Relaxed crystal structures

LiInTeSe (Cc), relaxed in r2SCAN+rVV10:
{"group": "Cc", "cell": {"a": 8.769, "b": 8.77, "c": 7.547, "beta": 126.66}, "sites": [["Li", "4a", 0.013, 0.8947, 0], ["In", "4a", 0.4858, 0.8678, 0.0003], ["Te", "4a", 0.6248, 0.8671, 0.7512], ["Se", "4a", 0.1153, 0.8753, 0.7494]]}

In4Se3 (Pnnm), no spin, relaxed in r2SCAN+rVV10:
{"group": "Pnnm", "cell": {"a": 15.302, "b": 12.368, "c": 4.099}, "sites": [["In", "4g", 0.7099, 0.3393, 0], ["In", "4g", 0.8135, 0.5251, 0], ["In", "4g", 0.9673, 0.6434, 0], ["In", "4g", 0.4253, 0.3952, 0], ["Se", "4g", 0.9043, 0.8484, 0], ["Se", "4g", 0.7704, 0.139, 0], ["Se", "4g", 0.4241, 0.1568, 0]]}

AgIn3P2Se2 (P-4m2), relaxed in r2SCAN+rVV10:
{"group": "P-4m2", "cell": {"a": 4.175, "c": 12.172}, "sites": [["Ag", "1a", 0, 0, 0], ["In", "1d", 0, 0, 0.5], ["In", "2f", 0.5, 0.5, 0.2597], ["P", "2g", 0, 0.5, 0.3795], ["Se", "2g", 0, 0.5, 0.8686]]}
